Relaxed crystal structures

K2AlCl4F (P4/mmm), relaxed in r2SCAN+rVV10:
{"group": "P4/mmm", "cell": {"a": 7.144, "c": 3.767}, "sites": [["K", "2e", 0, 0.5, 0.5], ["Al", "1a", 0, 0, 0], ["Cl", "4j", 0.2291, 0.2291, 0], ["F", "1b", 0, 0, 0.5]]}

KAgF2 (P4/mmm), relaxed in r2SCAN+rVV10:
{"group": "P4/mmm", "cell": {"a": 3.188, "c": 6.874}, "sites": [["K", "1d", 0.5, 0.5, 0.5], ["Ag", "1a", 0, 0, 0], ["F", "2g", 0, 0, 0.2963]]}

KClF2 (P4/mmm), relaxed in r2SCAN+rVV10:
{"group": "P4/mmm", "cell": {"a": 3.5, "c": 6.223}, "sites": [["K", "1d", 0.5, 0.5, 0.5], ["Cl", "1a", 0, 0, 0], ["F", "2g", 0, 0, 0.3022]]}

KIF2 (P4/mmm), relaxed in r2SCAN:
{"group": "P4/mmm", "cell": {"a": 3.84, "c": 6.772}, "sites": [["K", "1d", 0.5, 0.5, 0.5], ["I", "1a", 0, 0, 0], ["F", "2g", 0, 0, 0.3142]]}

K2AgPdF5 (P4/mmm), relaxed in r2SCAN+rVV10:
{"group": "P4/mmm", "cell": {"a": 6.169, "c": 4.177}, "sites": [["K", "2e", 0, 0.5, 0.5], ["Pd", "1a", 0, 0, 0], ["Ag", "1c", 0.5, 0.5, 0], ["F", "4j", 0.2262, 0.2262, 0], ["F", "1d", 0.5, 0.5, 0.5]]}

K2AgCl3F2 (P4/mmm), relaxed in r2SCAN:
{"group": "P4/mmm", "cell": {"a": 3.786, "c": 12.2}, "sites": [["Ag", "1a", 0, 0, 0], ["Cl", "1c", 0.5, 0.5, 0], ["F", "2g", 0, 0, 0.2168], ["K", "2h", 0.5, 0.5, 0.2477], ["Cl", "2g", 0, 0, 0.4136]]}

KZn2InF6 (P4/mmm), relaxed in r2SCAN:
{"group": "P4/mmm", "cell": {"a": 4.078, "c": 8.17}, "sites": [["In", "1a", 0, 0, 0], ["K", "1b", 0, 0, 0.5], ["Zn", "2h", 0.5, 0.5, 0.2525], ["F", "1c", 0.5, 0.5, 0], ["F", "1d", 0.5, 0.5, 0.5], ["F", "4i", 0, 0.5, 0.2578]]}

KBrF2 (P4/mmm), relaxed in r2SCAN:
{"group": "P4/mmm", "cell": {"a": 3.622, "c": 6.477}, "sites": [["K", "1d", 0.5, 0.5, 0.5], ["Br", "1a", 0, 0, 0], ["F", "2g", 0, 0, 0.3073]]}

RbKBr2F4 (P4/mmm), relaxed in r2SCAN:
{"group": "P4/mmm", "cell": {"a": 3.707, "c": 13.021}, "sites": [["K", "1c", 0.5, 0.5, 0], ["Rb", "1d", 0.5, 0.5, 0.5], ["Br", "2g", 0, 0, 0.248], ["F", "2g", 0, 0, 0.0953], ["F", "2g", 0, 0, 0.4007]]}
